Relaxed surfaces of HfPt2Zn (Pmmn)

Miller indices refer to the conventional cell with roughly a = 4.7 Å, b = 5.7 Å, c = 4.8 Å. A slab's termination, or an adsorbate's site, needn't be the most stable one. Unless it was free, the lattice is the bulk crystal's, which may come from another functional.

A (001) slab (4 Hf, 8 Pt and 4 Zn atoms), relaxed in RPBE:
16
Lattice="4.7462 0 0 0 5.761 0 0 0 22.9375" pbc="T T F"
Pt 1.187 2.9 7.554
Zn 3.56 4.321 7.555
Pt 1.187 5.741 7.554
Hf 3.56 1.44 8.23
Hf 1.187 4.321 9.8
Zn 1.187 1.44 10.068
Pt 3.56 2.883 10.533
Pt 3.56 5.758 10.533
Pt 1.187 0.003 12.405
Pt 1.187 2.878 12.405
Zn 3.56 4.321 12.869
Hf 3.56 1.44 13.137
Hf 1.187 4.321 14.708
Pt 3.56 0.02 15.384
Zn 1.187 1.44 15.383
Pt 3.56 2.861 15.384

A (001) slab with C added as an adsorbate (1 C, 8 Hf, 16 Pt and 8 Zn atoms), relaxed in RPBE with the first 16 atoms held:
33
Lattice="4.7462 5.761 0 -4.7462 5.761 0 0 0 22.9375" pbc="T T F"
Pt 1.187 2.9 6.304
Zn -1.187 4.321 6.305
Zn 3.56 4.321 6.305
Pt -3.56 5.741 6.304
Pt 1.187 5.741 6.304
Pt 1.187 8.661 6.304
Hf -1.187 1.44 6.98
Hf -1.187 7.201 6.98
Hf -3.56 4.321 8.55
Hf 1.187 4.321 8.55
Zn 1.187 1.44 8.818
Zn 1.187 7.201 8.818
Pt -1.187 2.883 9.283
Pt -1.187 5.758 9.283
Pt 3.56 5.758 9.283
Pt -1.187 8.644 9.283
Pt 1.171 2.88 11.175
Pt -3.545 5.762 11.175
Pt 1.171 5.762 11.175
Pt 1.202 8.641 11.175
Zn -1.187 4.321 11.56
Zn 3.56 4.321 11.645
Hf -1.187 7.223 11.865
Hf 3.56 7.179 11.865
Hf -3.491 4.321 13.505
Hf 1.118 4.321 13.505
Zn 1.187 1.44 14.066
Pt 3.56 5.663 14.051
Zn 1.187 7.201 14.066
Pt -1.187 8.74 14.051
Pt -1.187 2.483 14.357
Pt -1.187 6.158 14.357
C -1.187 4.321 14.697

A (001) slab with C added as an adsorbate (1 C, 8 Hf, 16 Pt and 8 Zn atoms), relaxed in RPBE with the first 16 atoms held:
33
Lattice="4.7462 5.761 0 -4.7462 5.761 0 0 0 22.9375" pbc="T T F"
Pt 1.187 2.9 6.304
Zn -1.187 4.321 6.305
Zn 3.56 4.321 6.305
Pt -3.56 5.741 6.304
Pt 1.187 5.741 6.304
Pt 1.187 8.661 6.304
Hf -1.187 1.44 6.98
Hf -1.187 7.201 6.98
Hf -3.56 4.321 8.55
Hf 1.187 4.321 8.55
Zn 1.187 1.44 8.818
Zn 1.187 7.201 8.818
Pt -1.187 2.883 9.283
Pt -1.187 5.758 9.283
Pt 3.56 5.758 9.283
Pt -1.187 8.644 9.283
Pt 1.194 2.86 11.136
Pt -3.567 5.781 11.136
Pt 1.194 5.781 11.136
Pt 1.179 8.621 11.136
Zn -1.187 4.321 11.538
Zn 3.56 4.321 11.646
Hf -1.187 7.228 11.955
Hf 3.56 7.175 11.955
Hf -3.454 4.321 13.409
Hf 1.081 4.321 13.409
C -1.187 4.321 13.709
Pt 3.56 5.643 14.139
Pt -1.187 8.759 14.139
Pt -1.187 2.472 14.412
Pt -1.187 6.17 14.412
Zn 1.187 1.44 14.487
Zn 1.187 7.201 14.487

A (001) slab with O added as an adsorbate (8 Hf, 1 O, 16 Pt and 8 Zn atoms), relaxed in RPBE with the first 16 atoms held:
33
Lattice="4.7462 5.761 0 -4.7462 5.761 0 0 0 22.9375" pbc="T T F"
Pt 1.187 2.9 6.304
Zn -1.187 4.321 6.305
Zn 3.56 4.321 6.305
Pt -3.56 5.741 6.304
Pt 1.187 5.741 6.304
Pt 1.187 8.661 6.304
Hf -1.187 1.44 6.98
Hf -1.187 7.201 6.98
Hf -3.56 4.321 8.55
Hf 1.187 4.321 8.55
Zn 1.187 1.44 8.818
Zn 1.187 7.201 8.818
Pt -1.187 2.883 9.283
Pt -1.187 5.758 9.283
Pt 3.56 5.758 9.283
Pt -1.187 8.644 9.283
Pt 1.191 2.891 11.118
Pt -3.561 5.778 11.095
Pt 1.183 8.662 11.135
Pt 1.185 5.778 11.192
Zn 3.521 4.333 11.646
Zn -1.136 4.335 11.651
Hf -1.189 1.457 11.881
Hf -1.196 7.215 11.901
Hf -3.547 4.397 13.419
Hf 1.195 4.462 13.617
Zn 1.209 1.56 14.032
Pt -1.151 2.917 14.114
Pt -1.203 8.703 14.132
Pt -1.362 5.831 14.185
Pt 3.748 5.825 14.16
Zn 1.212 7.572 14.659
O 0.994 5.683 15.096

A (001) slab (8 Hf, 16 Pt and 8 Zn atoms), relaxed in RPBE with the first 16 atoms held:
32
Lattice="4.7462 5.761 0 -4.7462 5.761 0 0 0 22.9375" pbc="T T F"
Pt 1.187 2.9 6.304
Zn -1.187 4.321 6.305
Zn 3.56 4.321 6.305
Pt -3.56 5.741 6.304
Pt 1.187 5.741 6.304
Pt 1.187 8.661 6.304
Hf -1.187 1.44 6.98
Hf -1.187 7.201 6.98
Hf -3.56 4.321 8.55
Hf 1.187 4.321 8.55
Zn 1.187 1.44 8.818
Zn 1.187 7.201 8.818
Pt -1.187 2.883 9.283
Pt -1.187 5.758 9.283
Pt 3.56 5.758 9.283
Pt -1.187 8.644 9.283
Pt 1.188 2.879 11.153
Pt -3.558 5.769 11.152
Pt 1.188 5.769 11.152
Pt 1.188 8.64 11.153
Zn -1.184 4.324 11.622
Zn 3.562 4.324 11.622
Hf -1.185 1.443 11.898
Hf -1.184 7.204 11.898
Hf -3.556 4.33 13.458
Hf 1.19 4.332 13.457
Pt -1.184 2.872 14.137
Pt -1.183 5.789 14.14
Pt 3.563 5.789 14.14
Pt -1.183 8.633 14.137
Zn 1.19 1.45 14.15
Zn 1.19 7.211 14.158
